Relaxed structures from a DFT study of interstitial H in amorphous In-Ga-Zn oxide (In:Ga:Zn = 2:2:1)

They can include metastable forms and reference structures, such as a clean host or a free molecule. Learned potentials proposed many of the starting structures, and made any amorphous part.

A periodic cell (Ga28HIn28O98Zn14, charge +1), relaxed in r2SCAN:
169
Lattice="12.8194 0 0 0 12.8194 0 0 0 12.8194" pbc="T T T"
Zn 3.657 11.804 0.147
O 4.97 2.547 0.346
O 10.828 2.127 0.575
O 3.477 9.865 0.607
Ga 11.991 5.192 0.676
O 0.469 6.539 0.729
In 1.412 9.772 0.659
O 10.633 6.482 0.788
O 7.872 7.71 0.834
O 12.259 9.363 0.794
O 5.343 12.64 0.787
Zn 9.029 9.44 0.989
O 8.36 4.156 1.093
In 0.374 0.137 1.157
O 2.509 4.101 1.2
Ga 6.637 11.347 1.183
In 2.546 6.26 1.363
O 11.32 11.89 1.368
In 9.529 0.235 1.552
Ga 11.688 7.788 1.595
O 2.134 11.865 1.685
In 8.825 6.049 1.779
O 3.111 1.613 1.94
O 6.962 1.585 1.917
O 8.369 11.306 1.91
Ga 5.097 1.399 2.035
O 11.908 4.309 2.24
O 4.876 7.623 2.233
O 2.148 8.347 2.204
O 5.79 10.129 2.177
Zn 6.684 8.362 2.322
Ga 4.061 9.275 2.302
Ga 11.365 2.549 2.443
O 10.274 8.835 2.392
O 0.061 1.481 2.651
In 7.25 3.411 2.809
Zn 11.325 10.52 2.827
Ga 3.097 3.468 2.855
Ga 2.824 0.082 3.034
O 9.852 1.577 3.015
O 7.041 5.6 3.18
O 5.003 3.041 3.253
O 3.309 5.486 3.282
O 12.408 7.297 3.297
O 4.619 0.138 3.478
Zn 5.214 6.22 3.515
O 9.791 6.1 3.628
Ga 0.98 8.451 3.659
O 0.287 10.16 3.737
O 7.814 8.861 3.85
Zn 8.271 10.78 3.855
O 3.819 10.094 4.039
In 11.854 5.278 4.154
O 8.584 3.757 4.34
O 2.457 2.683 4.447
In 9.842 8.097 4.371
O 10.142 10.764 4.389
O 11.559 3.01 4.462
O 1.83 12.759 4.559
In 0.404 1.669 4.731
O 6.889 11.782 4.683
Ga 8.168 5.517 4.841
Ga 5.09 11.366 4.826
Ga 2.491 6.082 4.874
In 4.804 1.889 5.032
In 9.69 2.181 5.043
O 2.148 7.913 4.991
O 0.973 5.119 5.103
Ga 0.706 11.354 5.065
O 5.202 7.33 5.167
O 12.2 12.633 5.331
Ga 3.971 8.748 5.39
O 6.856 1.869 5.58
O 8.506 7.069 5.775
Ga 10.583 11.888 5.8
O 9.229 0.312 5.857
In 7.012 8.544 5.851
Ga 7.355 0.144 6.004
O 6.81 4.864 6.041
O 11.138 8.411 5.977
O 4.657 12.781 5.979
O 11.126 5.458 6.076
H 2.062 0.292 6.198
O 3.529 5.314 6.175
O 5.34 9.895 6.159
In 2.145 3.692 6.375
O 1.405 10.563 6.585
O 0.313 2.619 6.704
Zn 7.521 3.298 6.803
O 8.372 9.911 6.758
O 3.932 2.458 6.883
Zn 11.528 3.796 6.927
O 9.635 3.061 7.004
In 5.339 5.931 6.968
O 3.399 8.366 7.14
O 2.032 0.434 7.177
Ga 10.063 9.35 7.169
O 11.022 10.927 7.326
Ga 1.686 8.884 7.42
Ga 3.962 0.566 7.526
In 11.58 6.867 7.463
O 6.958 12.595 7.745
O 6.431 7.56 7.794
Ga 1.845 11.572 8.216
Zn 0.21 1.444 8.3
O 0.353 7.976 8.308
Zn 7.812 10.928 8.336
O 11.177 0.882 8.38
O 2.276 4.116 8.438
O 9.971 7.966 8.445
In 4.925 8.989 8.416
O 3.659 11.874 8.637
O 7.305 2.776 8.686
O 11.951 4.963 8.673
In 9.566 2.072 8.831
Zn 8.086 7.142 8.806
In 4.107 3.256 8.94
O 5.413 4.891 8.947
O 1.929 9.888 9.033
O 4.78 1.314 9.075
Ga 6.793 0.971 9.166
O 6.335 10.133 9.328
In 11.281 11.821 9.254
O 0.641 12.469 9.316
O 8.617 5.306 9.429
Ga 0.764 4.369 9.479
O 9.337 10.71 9.581
O 8.517 0.63 9.825
O 3.978 7.711 9.809
O 0.372 2.611 9.898
Ga 7.078 4.378 9.903
Ga 0.593 9.048 9.96
In 10.572 5.265 10.32
Ga 4.317 12.476 10.275
O 11.925 10.011 10.389
O 1.465 5.666 10.537
In 3.553 5.817 10.543
In 10.091 8.798 10.505
O 10.099 3.101 10.627
O 6.113 0.021 10.693
O 8.248 7.845 10.662
O 11.424 7.132 10.777
O 3.823 3.751 11.045
Zn 1.282 0.032 11.086
Ga 6.127 10.243 11.126
O 4.327 10.803 11.186
In 8.929 11.972 11.255
O 11.047 12.507 11.333
O 7.108 3.066 11.367
O 6.414 5.636 11.467
O 1.464 8.6 11.544
O 3.173 0.434 11.564
In 11.956 2.332 11.563
Zn 0.389 6.844 11.585
In 3.696 8.637 11.665
O 11.938 4.463 11.854
Ga 7.046 7.32 11.925
O 5.788 8.633 11.958
Zn 5.547 4.134 12.246
O 9.922 10.102 12.257
Ga 11.617 10.911 12.337
O 7.319 10.966 12.294
In 6.433 1.226 12.36
In 9.005 2.874 12.434
O 0.619 11.47 12.376
O 0.895 1.524 12.451
O 3.558 6.667 12.465
O 8.492 0.776 12.636
In 2.859 2.479 12.64

A periodic cell (Ga28HIn28O98Zn14, charge +1), relaxed in HSE06:
169
Lattice="12.8194 0 0 0 12.8194 0 0 0 12.8194" pbc="T T T"
Zn 3.66 11.812 0.157
O 4.962 2.541 0.327
O 10.845 2.147 0.558
In 1.408 9.757 0.64
O 3.461 9.864 0.604
Ga 11.983 5.206 0.697
O 0.475 6.531 0.731
O 10.64 6.497 0.818
O 7.877 7.693 0.833
O 12.267 9.356 0.809
O 5.353 12.647 0.794
Zn 9.054 9.419 1.004
O 8.388 4.151 1.087
In 0.377 0.134 1.151
O 2.519 4.099 1.198
Ga 6.646 11.35 1.165
In 2.528 6.253 1.373
O 11.327 11.886 1.373
In 9.548 0.219 1.553
Ga 11.696 7.795 1.624
O 2.137 11.886 1.685
In 8.83 6.038 1.772
O 3.112 1.62 1.937
O 6.941 1.614 1.903
O 8.368 11.309 1.901
Ga 5.088 1.409 2.036
O 5.794 10.121 2.132
O 11.915 4.307 2.248
O 4.88 7.63 2.246
O 2.148 8.351 2.198
Zn 6.686 8.365 2.313
Ga 4.066 9.277 2.296
Ga 11.369 2.547 2.433
O 10.288 8.837 2.425
O 0.046 1.462 2.646
In 7.256 3.417 2.785
Ga 3.092 3.464 2.859
Zn 11.336 10.524 2.857
Ga 2.824 0.096 3.038
O 9.855 1.577 2.993
O 7.037 5.581 3.163
O 4.989 3.036 3.27
O 3.297 5.487 3.278
O 12.438 7.288 3.3
O 4.615 0.164 3.489
Zn 5.208 6.216 3.509
O 9.787 6.088 3.617
Ga 1 8.455 3.66
O 0.297 10.155 3.763
O 7.814 8.861 3.853
Zn 8.269 10.781 3.852
O 3.849 10.085 4.038
In 11.874 5.277 4.153
O 8.571 3.737 4.325
O 2.403 2.696 4.429
In 9.818 8.069 4.372
O 10.138 10.806 4.389
O 11.556 3.005 4.455
O 1.827 12.767 4.555
In 0.398 1.672 4.722
O 6.889 11.783 4.697
Ga 8.155 5.497 4.82
Ga 2.501 6.079 4.881
Ga 5.1 11.353 4.859
In 4.832 1.868 5.034
In 9.695 2.185 5.025
O 2.175 7.909 4.979
O 0.981 5.129 5.111
Ga 0.716 11.363 5.073
O 5.205 7.312 5.175
O 12.211 12.638 5.342
Ga 3.984 8.736 5.389
O 6.855 1.856 5.602
O 8.484 7.048 5.75
O 9.238 0.328 5.841
In 7.009 8.526 5.846
Ga 10.59 11.906 5.803
Ga 7.372 0.141 6.014
O 6.822 4.84 6.031
O 11.104 8.413 5.964
O 4.657 12.771 5.994
O 11.156 5.48 6.065
O 5.356 9.871 6.149
H 2.052 0.3 6.2
O 3.534 5.309 6.181
In 2.144 3.685 6.358
O 1.4 10.577 6.599
O 0.309 2.623 6.696
Zn 7.544 3.285 6.808
O 8.353 9.879 6.771
O 3.923 2.458 6.852
Zn 11.521 3.809 6.916
O 9.653 3.037 7.003
In 5.358 5.893 6.951
O 3.401 8.389 7.144
O 2.028 0.44 7.174
Ga 10.052 9.356 7.165
O 10.994 10.935 7.329
In 11.586 6.888 7.45
Ga 1.696 8.909 7.432
Ga 3.953 0.584 7.526
O 6.431 7.523 7.787
O 6.991 12.599 7.756
Ga 1.838 11.591 8.225
Zn 0.184 1.447 8.299
O 0.356 7.992 8.293
Zn 7.792 10.905 8.343
O 11.16 0.865 8.402
O 2.274 4.1 8.421
O 9.984 7.969 8.436
In 4.938 8.912 8.432
O 7.35 2.768 8.695
O 11.947 4.986 8.663
O 3.631 11.927 8.665
In 9.57 2.066 8.848
Zn 8.102 7.132 8.805
In 4.107 3.274 8.925
O 5.454 4.852 8.914
O 1.923 9.906 9.038
O 4.794 1.347 9.051
Ga 6.799 0.977 9.171
O 6.297 10.117 9.322
In 11.269 11.81 9.263
O 0.626 12.472 9.319
Ga 0.76 4.377 9.442
O 8.631 5.303 9.441
O 9.326 10.704 9.59
O 3.967 7.686 9.835
O 8.514 0.639 9.854
O 0.347 2.636 9.892
Ga 7.095 4.368 9.9
Ga 0.591 9.056 9.954
In 10.577 5.269 10.307
Ga 4.311 12.495 10.29
O 11.919 10.001 10.38
O 1.435 5.669 10.516
In 10.086 8.799 10.502
O 10.114 3.109 10.634
In 3.497 5.821 10.585
O 6.093 0.062 10.699
O 8.247 7.851 10.653
O 11.398 7.13 10.781
O 3.811 3.774 11.033
Zn 1.27 0.028 11.092
Ga 6.116 10.243 11.12
O 4.328 10.816 11.2
In 8.929 11.971 11.256
O 11.026 12.459 11.338
O 7.122 3.065 11.375
O 6.432 5.633 11.462
O 1.461 8.595 11.532
O 3.16 0.444 11.568
In 11.985 2.403 11.582
Zn 0.364 6.841 11.587
In 3.701 8.638 11.677
O 11.924 4.502 11.868
Ga 7.052 7.317 11.914
O 5.79 8.627 11.94
Zn 5.544 4.128 12.218
O 9.925 10.072 12.263
Ga 11.607 10.9 12.346
O 7.311 10.988 12.267
In 6.444 1.232 12.374
In 9.017 2.862 12.43
O 0.61 11.462 12.386
O 0.892 1.533 12.452
O 3.532 6.681 12.484
O 8.499 0.775 12.658
In 2.863 2.475 12.65

A periodic cell (Ga28HIn28O98Zn14, charge -1), relaxed in r2SCAN:
169
Lattice="12.8194 0 0 0 12.8194 0 0 0 12.8194" pbc="T T T"
Zn 3.689 11.773 0.103
O 5.068 2.52 0.364
O 10.793 2.234 0.569
O 3.458 9.789 0.564
Ga 11.978 5.212 0.672
O 0.488 6.52 0.717
In 1.388 9.792 0.657
O 5.387 12.652 0.737
O 10.63 6.513 0.801
O 7.868 7.702 0.847
O 12.261 9.418 1.021
Zn 9.065 9.477 1.033
O 8.305 4.159 1.105
Ga 6.6 11.298 1.141
O 2.561 4.073 1.167
O 11 12.002 1.18
In 0.272 0.055 1.335
In 2.557 6.235 1.339
O 2.279 11.869 1.54
In 9.259 0.313 1.63
Ga 11.669 7.8 1.67
In 8.825 6.047 1.801
O 3.205 1.607 1.918
O 8.284 11.266 1.922
Ga 5.211 1.353 2.033
O 7.105 1.485 2.066
O 5.734 10.094 2.122
O 11.84 4.355 2.243
O 4.875 7.589 2.228
O 2.146 8.325 2.205
Zn 6.672 8.364 2.318
Ga 4.02 9.229 2.282
Ga 11.405 2.566 2.429
O 10.249 8.837 2.443
O 0.191 1.677 2.623
Ga 3.163 3.429 2.817
Zn 11.46 10.623 2.799
H 12.787 11.775 2.772
In 7.278 3.385 2.87
Ga 2.875 0.041 2.95
O 9.934 1.571 3.048
O 5.085 3.007 3.221
O 3.361 5.433 3.247
O 7.061 5.585 3.215
O 12.43 7.226 3.314
O 4.666 0.098 3.447
Zn 5.238 6.207 3.519
O 9.783 6.103 3.655
Ga 1.005 8.382 3.694
O 7.783 8.85 3.861
Zn 8.285 10.759 3.867
O 3.828 10.063 4.03
O 0.259 9.972 4.059
In 11.874 5.256 4.175
O 10.165 10.793 4.34
O 2.579 2.675 4.443
O 8.607 3.75 4.404
In 9.841 8.113 4.391
O 1.864 12.744 4.442
O 11.613 3.02 4.484
In 0.495 1.629 4.741
O 6.88 11.742 4.688
Ga 2.543 6.006 4.842
Ga 5.066 11.363 4.835
Ga 8.19 5.525 4.868
O 2.242 7.818 4.939
In 4.751 1.862 5.015
In 9.775 2.189 5.064
O 1.013 5.073 5.078
Ga 0.794 11.381 5.093
O 5.214 7.314 5.175
Ga 3.956 8.716 5.381
O 12.257 12.648 5.382
O 6.826 1.861 5.543
O 9.252 0.314 5.825
O 8.51 7.081 5.8
Ga 10.628 11.89 5.758
Ga 7.372 0.151 5.948
In 6.993 8.535 5.86
O 11.117 8.4 6.007
O 4.616 12.776 5.971
O 6.831 4.883 6.075
O 11.154 5.461 6.099
O 3.564 5.275 6.171
O 5.315 9.879 6.17
In 2.167 3.667 6.394
O 0.335 2.65 6.691
O 8.362 9.901 6.739
O 1.441 10.603 6.651
Zn 7.525 3.271 6.758
O 3.936 2.473 6.879
Zn 11.571 3.79 6.933
O 9.647 3.066 7.024
In 5.338 5.932 6.99
O 3.366 8.355 7.135
Ga 10.048 9.354 7.182
O 10.989 10.937 7.311
O 1.933 0.52 7.448
Ga 3.779 0.552 7.465
In 11.58 6.877 7.49
Ga 1.682 8.936 7.473
O 6.988 12.579 7.683
O 6.401 7.575 7.808
Zn 0.344 1.399 8.305
O 0.34 8.001 8.325
Zn 7.809 10.927 8.313
Ga 1.831 11.626 8.268
O 11.258 0.905 8.36
In 4.87 9.059 8.387
O 2.297 4.13 8.464
O 9.948 7.968 8.457
O 7.231 2.785 8.64
O 3.721 11.745 8.564
O 11.966 4.958 8.686
In 9.623 2.048 8.825
Zn 8.057 7.154 8.814
In 4.102 3.2 8.946
O 4.737 1.25 9.015
O 5.361 4.894 8.976
Ga 6.759 0.966 9.065
O 1.94 9.894 9.09
In 11.293 11.824 9.229
O 6.348 10.105 9.309
O 8.596 5.307 9.417
Ga 0.775 4.349 9.502
O 0.588 12.333 9.475
O 9.309 10.719 9.572
O 8.48 0.665 9.775
O 3.979 7.708 9.787
O 0.387 2.599 9.935
Ga 7.06 4.367 9.869
Ga 0.569 9.09 9.985
Ga 4.298 12.438 10.188
In 10.565 5.246 10.309
O 11.873 10 10.365
O 1.485 5.661 10.539
In 3.581 5.783 10.504
In 10.083 8.793 10.512
O 10.1 3.105 10.62
O 6.113 12.788 10.592
O 8.239 7.836 10.67
O 11.407 7.108 10.775
O 3.843 3.7 11.062
Ga 6.125 10.217 11.099
O 4.33 10.796 11.175
In 8.891 12.006 11.215
O 10.973 12.563 11.247
Zn 1.252 12.817 11.19
O 7.102 3.084 11.327
O 3.189 0.43 11.509
O 6.405 5.641 11.473
In 11.974 2.32 11.605
Zn 0.381 6.826 11.572
O 1.42 8.596 11.567
In 3.675 8.603 11.642
O 11.947 4.474 11.85
Ga 7.043 7.317 11.943
O 5.78 8.625 11.955
In 6.387 1.209 12.206
O 9.91 10.06 12.246
Zn 5.555 4.137 12.259
O 7.311 10.97 12.254
In 8.986 2.902 12.423
O 3.572 6.628 12.435
Ga 11.487 11.058 12.364
O 0.502 11.456 12.441
O 0.872 1.454 12.541
O 8.42 0.818 12.588
In 2.872 2.405 12.657

A periodic cell (Ga28HIn28O98Zn14, charge -1), relaxed in HSE06:
169
Lattice="12.8194 0 0 0 12.8194 0 0 0 12.8194" pbc="T T T"
Zn 3.693 11.776 0.113
O 5.071 2.511 0.353
O 10.818 2.281 0.544
In 1.368 9.775 0.646
O 3.427 9.783 0.56
Ga 11.986 5.225 0.69
O 0.508 6.508 0.719
O 5.401 12.654 0.738
O 10.644 6.517 0.834
O 7.871 7.679 0.842
Zn 9.089 9.456 1.042
O 8.326 4.151 1.1
O 12.282 9.414 1.137
Ga 6.607 11.294 1.117
O 2.586 4.065 1.166
O 10.998 12.031 1.187
In 0.276 0.049 1.346
In 2.552 6.224 1.345
O 2.281 11.884 1.537
In 9.249 0.301 1.642
Ga 11.661 7.795 1.725
In 8.83 6.033 1.794
O 3.213 1.607 1.915
O 8.278 11.263 1.914
Ga 5.211 1.348 2.036
O 7.099 1.489 2.058
O 5.73 10.078 2.064
O 4.88 7.589 2.236
O 2.156 8.316 2.207
O 11.865 4.354 2.25
Zn 6.672 8.364 2.305
Ga 4.019 9.221 2.273
Ga 11.406 2.57 2.411
O 10.227 8.804 2.476
O 0.177 1.667 2.622
Ga 3.178 3.424 2.818
In 7.279 3.379 2.845
Zn 11.486 10.617 2.827
H 12.816 11.777 2.782
Ga 2.878 0.047 2.952
O 9.924 1.595 3.016
O 5.089 2.995 3.227
O 3.359 5.428 3.243
O 7.056 5.562 3.197
O 12.455 7.211 3.334
O 4.663 0.109 3.455
Zn 5.237 6.201 3.515
O 9.773 6.072 3.648
Ga 1.023 8.385 3.693
O 7.77 8.843 3.869
Zn 8.28 10.748 3.867
O 3.86 10.049 4.029
O 0.285 9.968 4.09
In 11.903 5.246 4.175
O 10.162 10.839 4.32
O 2.579 2.669 4.433
O 8.574 3.719 4.402
In 9.805 8.064 4.397
O 1.857 12.752 4.433
O 11.608 3.016 4.477
In 0.488 1.629 4.732
O 6.876 11.735 4.705
Ga 8.165 5.497 4.847
Ga 2.554 5.999 4.844
O 2.262 7.808 4.93
Ga 5.069 11.348 4.87
In 4.747 1.839 5.015
In 9.78 2.194 5.045
O 1.033 5.058 5.067
Ga 0.804 11.391 5.105
O 5.216 7.295 5.183
Ga 3.966 8.701 5.38
O 12.262 12.652 5.38
O 6.8 1.844 5.563
Ga 10.629 11.907 5.745
O 9.253 0.332 5.797
O 8.482 7.05 5.779
In 6.986 8.513 5.857
Ga 7.381 0.151 5.952
O 11.074 8.404 5.992
O 4.588 12.763 5.98
O 6.828 4.86 6.066
O 11.199 5.486 6.089
O 3.565 5.271 6.177
O 5.323 9.853 6.171
In 2.172 3.654 6.378
O 0.337 2.656 6.671
O 8.338 9.87 6.749
O 1.435 10.625 6.671
Zn 7.531 3.253 6.752
O 3.931 2.47 6.867
Zn 11.569 3.805 6.924
O 9.666 3.048 7.02
In 5.349 5.895 6.98
O 3.364 8.371 7.137
Ga 10.033 9.364 7.177
O 10.95 10.954 7.303
O 1.923 0.535 7.464
Ga 3.768 0.566 7.476
In 11.587 6.904 7.475
Ga 1.692 8.964 7.482
O 7.011 12.592 7.69
O 6.401 7.537 7.804
Zn 0.33 1.408 8.303
O 0.346 8.015 8.303
Zn 7.78 10.91 8.311
Ga 1.825 11.646 8.288
O 11.248 0.898 8.378
O 2.295 4.115 8.444
O 9.96 7.973 8.448
In 4.888 8.979 8.395
O 7.26 2.792 8.642
O 3.697 11.796 8.598
O 11.965 4.985 8.677
In 9.634 2.057 8.837
Zn 8.076 7.148 8.818
In 4.098 3.216 8.937
O 4.748 1.283 9.01
O 5.379 4.874 8.963
Ga 6.76 0.985 9.064
O 1.937 9.906 9.099
In 11.285 11.818 9.225
O 6.307 10.096 9.302
O 8.607 5.31 9.435
Ga 0.776 4.367 9.468
O 0.576 12.336 9.489
O 9.286 10.721 9.577
O 8.477 0.696 9.787
O 3.97 7.692 9.81
O 0.371 2.631 9.926
Ga 7.072 4.363 9.867
Ga 0.562 9.096 9.973
Ga 4.3 12.46 10.207
In 10.575 5.259 10.297
O 11.858 9.992 10.308
O 1.48 5.674 10.509
In 3.557 5.784 10.535
In 10.084 8.802 10.508
O 6.107 0.007 10.597
O 10.119 3.126 10.623
O 8.241 7.852 10.666
O 11.39 7.113 10.779
O 3.835 3.717 11.056
Ga 6.117 10.215 11.093
O 4.338 10.814 11.195
In 8.87 12.024 11.19
O 10.933 12.536 11.231
Zn 1.239 12.814 11.205
O 7.118 3.086 11.332
O 3.179 0.44 11.517
O 6.415 5.641 11.468
In 12.015 2.401 11.62
Zn 0.372 6.817 11.572
O 1.402 8.601 11.56
In 3.673 8.605 11.653
O 11.954 4.523 11.854
Ga 7.047 7.316 11.931
O 5.778 8.619 11.936
In 6.404 1.216 12.221
Zn 5.555 4.129 12.236
O 7.316 10.98 12.226
O 9.945 10.027 12.263
In 9.002 2.896 12.414
O 3.55 6.641 12.446
Ga 11.45 11.108 12.377
O 0.872 1.463 12.543
O 0.471 11.444 12.458
O 8.431 0.823 12.602
In 2.885 2.395 12.668

A periodic cell (Ga28HIn28O98Zn14, charge +1), relaxed in r2SCAN:
169
Lattice="12.8194 0 0 0 12.8194 0 0 0 12.8194" pbc="T T T"
Zn 3.67 11.794 0.12
O 4.993 2.543 0.326
O 10.844 2.08 0.591
O 3.479 9.855 0.597
Ga 11.965 5.175 0.673
O 0.442 6.526 0.722
In 1.405 9.765 0.656
O 10.623 6.478 0.813
O 12.251 9.346 0.805
O 5.347 12.651 0.776
O 7.872 7.722 0.85
Zn 9.047 9.441 1.02
O 8.386 4.144 1.105
In 0.349 0.124 1.166
O 2.5 4.089 1.18
Ga 6.64 11.362 1.192
In 2.506 6.242 1.341
O 11.305 11.879 1.384
In 9.527 0.256 1.541
Ga 11.69 7.777 1.613
O 2.151 11.866 1.631
In 8.814 6.05 1.789
O 3.145 1.622 1.914
O 7 1.566 1.923
O 8.369 11.317 1.915
Ga 5.133 1.413 2.012
O 11.928 4.29 2.237
O 4.915 7.643 2.226
O 2.143 8.33 2.191
O 5.776 10.185 2.237
Zn 6.697 8.408 2.336
Ga 4.05 9.261 2.284
O 10.282 8.831 2.426
Ga 11.43 2.517 2.466
O 0.129 1.451 2.697
In 7.277 3.394 2.808
Ga 3.12 3.479 2.826
Zn 11.338 10.524 2.857
Ga 2.838 0.085 2.957
O 9.894 1.566 3.033
O 5.029 3.057 3.213
O 3.334 5.488 3.246
O 7.058 5.58 3.183
O 12.417 7.294 3.312
O 4.635 0.161 3.482
Zn 5.236 6.226 3.494
O 9.788 6.057 3.644
Ga 0.988 8.459 3.661
O 0.308 10.172 3.755
O 7.829 8.881 3.861
Zn 8.284 10.798 3.866
O 3.771 10.089 3.999
In 11.883 5.261 4.154
O 2.538 2.687 4.447
O 8.539 3.7 4.41
In 9.845 8.062 4.384
O 10.145 10.817 4.395
O 11.627 2.998 4.455
O 1.923 12.723 4.526
Ga 5.114 11.315 4.695
O 6.877 11.834 4.663
In 0.495 1.635 4.806
Ga 2.526 6.083 4.842
Ga 8.164 5.496 4.851
In 4.722 1.944 5.006
O 2.174 7.906 4.972
In 9.78 2.196 5.051
O 1.012 5.115 5.06
Ga 0.762 11.369 5.088
O 5.202 7.328 5.156
O 12.24 12.637 5.327
Ga 3.971 8.751 5.37
H 3.242 12.629 5.479
O 6.714 1.821 5.633
O 8.492 7.057 5.775
Ga 10.617 11.908 5.809
O 9.252 0.343 5.889
In 7.009 8.545 5.851
O 4.165 12.644 5.89
Ga 7.398 0.153 5.994
O 6.796 4.859 6.045
O 11.123 8.426 5.984
O 11.164 5.474 6.079
O 5.352 9.919 6.06
O 3.545 5.313 6.158
In 2.132 3.734 6.398
O 1.418 10.563 6.601
O 0.315 2.688 6.704
Zn 7.507 3.275 6.771
O 8.36 9.928 6.75
O 3.895 2.46 6.874
O 9.642 3.065 7.006
Zn 11.531 3.819 6.967
In 5.341 5.941 6.973
O 3.417 8.388 7.131
Ga 10.048 9.368 7.177
O 11.014 10.94 7.335
O 1.869 0.509 7.397
Ga 1.702 8.903 7.444
In 11.582 6.889 7.476
Ga 3.713 0.634 7.567
O 6.845 12.552 7.678
O 6.416 7.581 7.794
Ga 1.806 11.615 8.24
Zn 0.308 1.4 8.293
O 0.359 7.993 8.321
Zn 7.796 10.94 8.335
O 11.237 0.892 8.393
O 9.957 7.971 8.441
In 4.898 8.996 8.445
O 2.301 4.187 8.466
O 3.677 11.836 8.601
O 7.299 2.744 8.658
O 11.95 4.967 8.685
In 9.576 2.025 8.808
Zn 8.073 7.142 8.81
In 4.115 3.268 8.948
O 5.437 4.881 8.938
O 4.729 1.312 9.047
O 1.954 9.895 9.046
Ga 6.754 0.946 9.097
O 6.334 10.12 9.332
In 11.276 11.819 9.273
O 8.612 5.298 9.413
Ga 0.757 4.354 9.492
O 0.569 12.313 9.453
O 9.327 10.687 9.576
O 8.494 0.545 9.715
O 3.957 7.69 9.811
O 0.389 2.597 9.903
Ga 7.087 4.355 9.884
Ga 0.602 9.093 9.97
Ga 4.303 12.457 10.233
In 10.552 5.229 10.316
O 11.898 9.977 10.426
In 3.492 5.808 10.549
In 10.074 8.782 10.513
O 6.099 0.017 10.646
O 10.085 3.051 10.611
O 1.415 5.639 10.595
O 8.225 7.846 10.66
O 11.374 7.098 10.791
O 3.824 3.755 11.049
Zn 1.29 0.003 11.121
Ga 6.12 10.236 11.13
O 4.32 10.793 11.175
In 8.909 11.962 11.239
O 7.122 3.065 11.35
O 11.011 12.501 11.353
O 3.181 0.429 11.547
In 11.949 2.285 11.546
O 6.437 5.632 11.483
O 1.458 8.593 11.55
Zn 0.336 6.868 11.579
In 3.691 8.622 11.668
O 11.87 4.417 11.87
Ga 7.041 7.319 11.939
O 5.781 8.632 11.972
Zn 5.556 4.142 12.24
In 6.427 1.219 12.306
O 9.896 10.093 12.267
Ga 11.593 10.895 12.347
O 7.296 10.985 12.294
In 9.02 2.871 12.437
O 0.588 11.451 12.404
O 0.894 1.509 12.463
O 3.557 6.656 12.47
O 8.483 0.78 12.605
In 2.864 2.464 12.622
